Relaxed structures from a DFT study of COH adsorbed on Si-terminated MnP-type RhSi(011) (axes b < a < c)

They can include metastable forms and reference structures, such as a clean host or a free molecule. Learned potentials proposed many of the starting structures, and made any amorphous part.

A slab (CHORh48Si48), relaxed in rev-vdW-DF2 with the first 48 atoms held:
99
Lattice="13.2151 0 0 -5.5688 11.9845 0 0 0 22.5" pbc="T T F"
Si 12.645 1.027 6
Si 5.431 1.414 6
Si 7.949 4.023 6
Si 0.735 4.41 6
Si 3.253 7.019 6
Si 9.255 7.406 6
Si -1.443 10.016 6
Si 4.559 10.403 6
Rh 10.353 0.718 6.726
Rh 1.421 2.201 6.726
Rh 5.657 3.714 6.726
Rh 9.94 5.197 6.726
Rh 0.961 6.71 6.726
Rh 5.244 8.194 6.726
Rh -3.735 9.707 6.726
Rh 0.548 11.19 6.726
Rh 3.475 0.243 6.992
Rh 7.711 1.756 6.992
Rh -1.221 3.239 6.992
Rh 3.015 4.752 6.992
Rh 7.298 6.235 6.992
Rh -1.681 7.748 6.992
Rh 2.602 9.231 6.992
Rh 6.838 10.744 6.992
Si 3.701 2.543 7.718
Si 9.702 2.93 7.718
Si -0.995 5.539 7.718
Si 5.006 5.926 7.718
Si 7.524 8.535 7.718
Si 0.31 8.922 7.718
Si 2.828 11.531 7.718
Si -4.386 11.918 7.718
Si 0.161 2.173 8.795
Si 6.162 2.559 8.795
Si 8.68 5.169 8.795
Si 1.466 5.556 8.795
Si 3.984 8.165 8.795
Si -3.23 8.552 8.795
Si -0.712 11.161 8.795
Si 5.289 11.548 8.795
Rh 6.848 0.35 9.521
Rh 11.084 1.863 9.521
Rh 2.152 3.346 9.521
Rh 6.388 4.859 9.521
Rh -2.544 6.343 9.521
Rh 1.692 7.856 9.521
Rh 5.975 9.339 9.521
Rh -3.004 10.852 9.521
Rh 4.223 1.389 9.729
Rh 8.439 2.919 9.74
Rh -0.478 4.391 9.728
Rh 3.744 5.914 9.734
Rh 8.044 7.388 9.739
Rh -0.947 8.914 9.732
Rh 3.349 10.383 9.734
Rh 7.575 11.916 9.742
Si 9.125 0.706 10.487
Si 1.945 1.097 10.504
Si 4.41 3.705 10.473
Si 10.444 4.082 10.474
Si -0.269 6.7 10.475
Si 5.751 7.07 10.482
Si 8.26 9.702 10.478
Si 1.061 10.062 10.487
Si 5.646 0.436 11.609
Si 0.916 3.432 11.625
Si 11.703 0.784 11.662
Si 6.97 3.763 11.676
Si 9.426 6.452 11.667
Si 2.313 6.776 11.655
Si 4.743 9.442 11.667
Si -2.371 9.805 11.673
Rh -1.385 3.159 12.25
Rh 2.981 4.547 12.24
Rh 3.354 0.18 12.342
Rh 7.709 1.567 12.277
Rh 7.121 6.128 12.263
Rh -1.683 7.571 12.255
Rh 2.447 9.146 12.267
Rh 6.84 10.558 12.261
Rh 0.718 1.178 12.485
Rh 4.97 2.577 12.476
Rh 9.225 4.153 12.486
Rh 0.315 5.622 12.487
Rh 4.538 7.139 12.496
Rh 8.845 8.637 12.494
Rh -0.142 10.155 12.525
Rh 4.146 11.62 12.505
Si 9.938 1.946 13.043
Si -1.991 5.335 13.029
Si 0.545 7.929 13.039
Si 6.538 8.316 13.038
Si 5.202 4.897 13.084
Si -4.152 10.949 13.065
Si 1.847 11.323 13.067
Si 2.486 2.543 13.431
C 3.796 1.365 13.939
H 5.082 0.287 14.819
O 4.424 0.991 15.046

A slab (CHORh48Si48), relaxed in rev-vdW-DF2 with the first 48 atoms held:
99
Lattice="13.2151 0 0 -5.5688 11.9845 0 0 0 22.5" pbc="T T F"
Si 12.645 1.027 6
Si 5.431 1.414 6
Si 7.949 4.023 6
Si 0.735 4.41 6
Si 3.253 7.019 6
Si 9.255 7.406 6
Si -1.443 10.016 6
Si 4.559 10.403 6
Rh 10.353 0.718 6.726
Rh 1.421 2.201 6.726
Rh 5.657 3.714 6.726
Rh 9.94 5.197 6.726
Rh 0.961 6.71 6.726
Rh 5.244 8.194 6.726
Rh -3.735 9.707 6.726
Rh 0.548 11.19 6.726
Rh 3.475 0.243 6.992
Rh 7.711 1.756 6.992
Rh -1.221 3.239 6.992
Rh 3.015 4.752 6.992
Rh 7.298 6.235 6.992
Rh -1.681 7.748 6.992
Rh 2.602 9.231 6.992
Rh 6.838 10.744 6.992
Si 3.701 2.543 7.718
Si 9.702 2.93 7.718
Si -0.995 5.539 7.718
Si 5.006 5.926 7.718
Si 7.524 8.535 7.718
Si 0.31 8.922 7.718
Si 2.828 11.531 7.718
Si -4.386 11.918 7.718
Si 0.161 2.173 8.795
Si 6.162 2.559 8.795
Si 8.68 5.169 8.795
Si 1.466 5.556 8.795
Si 3.984 8.165 8.795
Si -3.23 8.552 8.795
Si -0.712 11.161 8.795
Si 5.289 11.548 8.795
Rh 6.848 0.35 9.521
Rh 11.084 1.863 9.521
Rh 2.152 3.346 9.521
Rh 6.388 4.859 9.521
Rh -2.544 6.343 9.521
Rh 1.692 7.856 9.521
Rh 5.975 9.339 9.521
Rh -3.004 10.852 9.521
Rh 4.228 1.399 9.733
Rh -0.473 4.389 9.729
Rh 3.748 5.918 9.735
Rh 8.046 7.389 9.738
Rh -0.941 8.921 9.745
Rh 3.351 10.379 9.725
Rh 7.569 11.908 9.736
Rh 8.441 2.911 9.776
Si 9.122 0.696 10.479
Si 1.933 1.083 10.478
Si 4.431 3.706 10.476
Si 10.458 4.081 10.476
Si -0.262 6.7 10.484
Si 5.757 7.075 10.488
Si 8.246 9.698 10.486
Si 1.08 10.065 10.49
Si 5.638 0.415 11.635
Si 7.015 3.818 11.645
Si 11.696 0.788 11.657
Si 0.933 3.46 11.66
Si 9.441 6.461 11.668
Si 2.32 6.79 11.669
Si 4.734 9.466 11.667
Si -2.392 9.777 11.659
Rh 3.324 0.166 12.255
Rh -1.365 3.16 12.258
Rh 3.025 4.57 12.261
Rh 7.149 6.164 12.285
Rh -1.676 7.57 12.269
Rh 2.443 9.14 12.294
Rh 6.828 10.578 12.27
Rh 7.644 1.607 12.353
Rh 0.72 1.167 12.493
Rh 5.025 2.634 12.5
Rh 9.245 4.146 12.5
Rh 0.327 5.63 12.501
Rh 4.549 7.158 12.505
Rh 8.835 8.638 12.507
Rh -0.164 10.141 12.477
Rh 4.091 11.641 12.494
Si 2.723 2.336 13.038
Si 5.244 4.946 13.045
Si -1.978 5.338 13.031
Si 6.531 8.345 13.045
Si -4.148 10.943 13.041
Si 9.989 1.944 13.059
Si 0.552 7.93 13.066
Si 1.807 11.22 13.297
C 7.287 0.871 14.144
O 7.293 1.39 15.344
H 7.396 2.368 15.284

A slab (CHORh48Si48), relaxed in rev-vdW-DF2 with the first 48 atoms held:
99
Lattice="13.2151 0 0 -5.5688 11.9845 0 0 0 22.5" pbc="T T F"
Si 12.645 1.027 6
Si 5.431 1.414 6
Si 7.949 4.023 6
Si 0.735 4.41 6
Si 3.253 7.019 6
Si 9.255 7.406 6
Si -1.443 10.016 6
Si 4.559 10.403 6
Rh 10.353 0.718 6.726
Rh 1.421 2.201 6.726
Rh 5.657 3.714 6.726
Rh 9.94 5.197 6.726
Rh 0.961 6.71 6.726
Rh 5.244 8.194 6.726
Rh -3.735 9.707 6.726
Rh 0.548 11.19 6.726
Rh 3.475 0.243 6.992
Rh 7.711 1.756 6.992
Rh -1.221 3.239 6.992
Rh 3.015 4.752 6.992
Rh 7.298 6.235 6.992
Rh -1.681 7.748 6.992
Rh 2.602 9.231 6.992
Rh 6.838 10.744 6.992
Si 3.701 2.543 7.718
Si 9.702 2.93 7.718
Si -0.995 5.539 7.718
Si 5.006 5.926 7.718
Si 7.524 8.535 7.718
Si 0.31 8.922 7.718
Si 2.828 11.531 7.718
Si -4.386 11.918 7.718
Si 0.161 2.173 8.795
Si 6.162 2.559 8.795
Si 8.68 5.169 8.795
Si 1.466 5.556 8.795
Si 3.984 8.165 8.795
Si -3.23 8.552 8.795
Si -0.712 11.161 8.795
Si 5.289 11.548 8.795
Rh 6.848 0.35 9.521
Rh 11.084 1.863 9.521
Rh 2.152 3.346 9.521
Rh 6.388 4.859 9.521
Rh -2.544 6.343 9.521
Rh 1.692 7.856 9.521
Rh 5.975 9.339 9.521
Rh -3.004 10.852 9.521
Rh 4.222 1.396 9.734
Rh 8.441 2.933 9.72
Rh -0.475 4.391 9.737
Rh 3.746 5.916 9.734
Rh 8.046 7.388 9.733
Rh -0.947 8.912 9.735
Rh 7.566 11.903 9.728
Rh 3.373 10.42 9.795
Si 9.125 0.754 10.472
Si 1.924 1.082 10.483
Si 4.427 3.704 10.481
Si 10.45 4.078 10.496
Si -0.27 6.7 10.483
Si 5.757 7.063 10.478
Si 8.252 9.694 10.483
Si 1.06 10.07 10.494
Si 11.691 0.826 11.64
Si 4.738 9.374 11.645
Si 5.615 0.452 11.659
Si 0.914 3.459 11.665
Si 7.013 3.767 11.66
Si 9.444 6.449 11.666
Si 2.312 6.781 11.667
Si -2.388 9.78 11.662
Rh 7.734 1.547 12.241
Rh 3.309 0.165 12.264
Rh -1.384 3.161 12.277
Rh 3.017 4.567 12.268
Rh 7.141 6.144 12.254
Rh -1.687 7.569 12.267
Rh 2.429 9.142 12.298
Rh 6.817 10.557 12.258
Rh 0.706 1.165 12.504
Rh 5.019 2.622 12.492
Rh 9.226 4.163 12.507
Rh 0.313 5.63 12.499
Rh 4.541 7.132 12.508
Rh 8.834 8.628 12.504
Rh -0.169 10.15 12.506
Rh 4.152 11.513 12.5
Si 2.708 2.339 13.04
Si 5.25 4.921 13.047
Si 0.537 7.929 13.049
Si 6.546 8.308 13.044
Si -4.165 10.939 13.029
Si -1.988 5.333 13.066
Si 1.806 11.33 13.085
Si 9.926 2.014 13.227
C 10.204 0.437 14.155
H 4.993 10.998 15.336
O 4.931 11.982 15.345

A slab (CHORh48Si48), relaxed in rev-vdW-DF2 with the first 48 atoms held:
99
Lattice="13.2151 0 0 -5.5688 11.9845 0 0 0 22.5" pbc="T T F"
Si 12.645 1.027 6
Si 5.431 1.414 6
Si 7.949 4.023 6
Si 0.735 4.41 6
Si 3.253 7.019 6
Si 9.255 7.406 6
Si -1.443 10.016 6
Si 4.559 10.403 6
Rh 10.353 0.718 6.726
Rh 1.421 2.201 6.726
Rh 5.657 3.714 6.726
Rh 9.94 5.197 6.726
Rh 0.961 6.71 6.726
Rh 5.244 8.194 6.726
Rh -3.735 9.707 6.726
Rh 0.548 11.19 6.726
Rh 3.475 0.243 6.992
Rh 7.711 1.756 6.992
Rh -1.221 3.239 6.992
Rh 3.015 4.752 6.992
Rh 7.298 6.235 6.992
Rh -1.681 7.748 6.992
Rh 2.602 9.231 6.992
Rh 6.838 10.744 6.992
Si 3.701 2.543 7.718
Si 9.702 2.93 7.718
Si -0.995 5.539 7.718
Si 5.006 5.926 7.718
Si 7.524 8.535 7.718
Si 0.31 8.922 7.718
Si 2.828 11.531 7.718
Si -4.386 11.918 7.718
Si 0.161 2.173 8.795
Si 6.162 2.559 8.795
Si 8.68 5.169 8.795
Si 1.466 5.556 8.795
Si 3.984 8.165 8.795
Si -3.23 8.552 8.795
Si -0.712 11.161 8.795
Si 5.289 11.548 8.795
Rh 6.848 0.35 9.521
Rh 11.084 1.863 9.521
Rh 2.152 3.346 9.521
Rh 6.388 4.859 9.521
Rh -2.544 6.343 9.521
Rh 1.692 7.856 9.521
Rh 5.975 9.339 9.521
Rh -3.004 10.852 9.521
Rh 4.227 1.405 9.743
Rh 8.438 2.92 9.736
Rh -0.468 4.399 9.742
Rh 8.046 7.395 9.737
Rh -0.948 8.908 9.729
Rh 7.573 11.908 9.743
Rh 3.761 5.926 9.763
Rh 3.33 10.371 9.799
Si 9.12 0.724 10.491
Si 1.94 1.085 10.489
Si 4.421 3.707 10.511
Si 10.448 4.081 10.483
Si -0.279 6.706 10.47
Si 5.759 7.089 10.471
Si 8.26 9.706 10.494
Si 1.033 10.083 10.475
Si 2.309 6.771 11.601
Si 4.795 9.519 11.626
Si 5.65 0.48 11.668
Si 11.725 0.82 11.668
Si 0.947 3.467 11.665
Si 7 3.815 11.666
Si 9.42 6.469 11.659
Si -2.34 9.812 11.665
Rh 3.358 0.182 12.286
Rh 7.72 1.612 12.3
Rh -1.369 3.189 12.278
Rh 3.023 4.601 12.328
Rh 7.092 6.208 12.261
Rh -1.692 7.588 12.26
Rh 6.857 10.594 12.309
Rh 0.74 1.176 12.513
Rh 5.025 2.654 12.533
Rh 9.224 4.187 12.502
Rh 0.32 5.646 12.493
Rh 8.858 8.653 12.511
Rh -0.077 10.143 12.536
Rh 4.151 11.652 12.507
Rh 2.565 9.082 12.574
Rh 4.504 7.191 12.774
Si 9.955 1.978 13.043
Si -1.996 5.358 13.037
Si 0.493 7.917 13.044
Si 2.721 2.354 13.071
Si 5.245 4.942 13.108
Si 6.58 8.378 13.066
Si -4.112 10.956 13.051
Si 1.862 11.381 13.09
C 3.37 8.108 14.04
O 3.187 8.119 15.33
H 3.755 7.444 15.763

A slab (CHORh48Si48), relaxed in rev-vdW-DF2 with the first 48 atoms held:
99
Lattice="13.2151 0 0 -5.5688 11.9845 0 0 0 22.5" pbc="T T F"
Si 12.645 1.027 6
Si 5.431 1.414 6
Si 7.949 4.023 6
Si 0.735 4.41 6
Si 3.253 7.019 6
Si 9.255 7.406 6
Si -1.443 10.016 6
Si 4.559 10.403 6
Rh 10.353 0.718 6.726
Rh 1.421 2.201 6.726
Rh 5.657 3.714 6.726
Rh 9.94 5.197 6.726
Rh 0.961 6.71 6.726
Rh 5.244 8.194 6.726
Rh -3.735 9.707 6.726
Rh 0.548 11.19 6.726
Rh 3.475 0.243 6.992
Rh 7.711 1.756 6.992
Rh -1.221 3.239 6.992
Rh 3.015 4.752 6.992
Rh 7.298 6.235 6.992
Rh -1.681 7.748 6.992
Rh 2.602 9.231 6.992
Rh 6.838 10.744 6.992
Si 3.701 2.543 7.718
Si 9.702 2.93 7.718
Si -0.995 5.539 7.718
Si 5.006 5.926 7.718
Si 7.524 8.535 7.718
Si 0.31 8.922 7.718
Si 2.828 11.531 7.718
Si -4.386 11.918 7.718
Si 0.161 2.173 8.795
Si 6.162 2.559 8.795
Si 8.68 5.169 8.795
Si 1.466 5.556 8.795
Si 3.984 8.165 8.795
Si -3.23 8.552 8.795
Si -0.712 11.161 8.795
Si 5.289 11.548 8.795
Rh 6.848 0.35 9.521
Rh 11.084 1.863 9.521
Rh 2.152 3.346 9.521
Rh 6.388 4.859 9.521
Rh -2.544 6.343 9.521
Rh 1.692 7.856 9.521
Rh 5.975 9.339 9.521
Rh -3.004 10.852 9.521
Rh 4.223 1.403 9.736
Rh 8.444 2.916 9.73
Rh 3.749 5.915 9.744
Rh 8.05 7.396 9.742
Rh -0.954 8.912 9.735
Rh 3.355 10.391 9.742
Rh -0.493 4.378 9.798
Rh 7.585 11.921 9.764
Si 9.115 0.714 10.47
Si 1.937 1.097 10.47
Si 4.437 3.713 10.495
Si 10.425 4.091 10.474
Si -0.271 6.716 10.49
Si 5.763 7.076 10.49
Si 8.245 9.699 10.51
Si 1.055 10.073 10.482
Si 11.701 0.783 11.605
Si 0.97 3.526 11.626
Si 5.598 0.476 11.659
Si 7.053 3.818 11.665
Si 9.473 6.47 11.667
Si 2.332 6.808 11.668
Si 4.769 9.456 11.664
Si -2.394 9.806 11.666
Rh 3.27 0.211 12.258
Rh 7.702 1.594 12.261
Rh 3.033 4.598 12.311
Rh 7.181 6.173 12.287
Rh -1.671 7.604 12.297
Rh 2.453 9.179 12.274
Rh 6.846 10.589 12.32
Rh 5.036 2.658 12.511
Rh 9.317 4.147 12.537
Rh 0.327 5.659 12.51
Rh 4.563 7.166 12.512
Rh 8.849 8.645 12.533
Rh -0.167 10.177 12.501
Rh 4.142 11.633 12.489
Rh -1.257 3.093 12.592
Rh 0.679 1.196 12.759
Si 0.563 7.969 13.043
Si 1.829 11.348 13.036
Si 9.889 1.919 13.051
Si 2.758 2.379 13.063
Si 5.28 4.962 13.051
Si -1.963 5.393 13.089
Si 6.545 8.346 13.071
Si -4.149 10.934 13.111
C -0.371 2.171 14.051
O -0.384 2.271 15.348
H -0.99 2.992 15.637
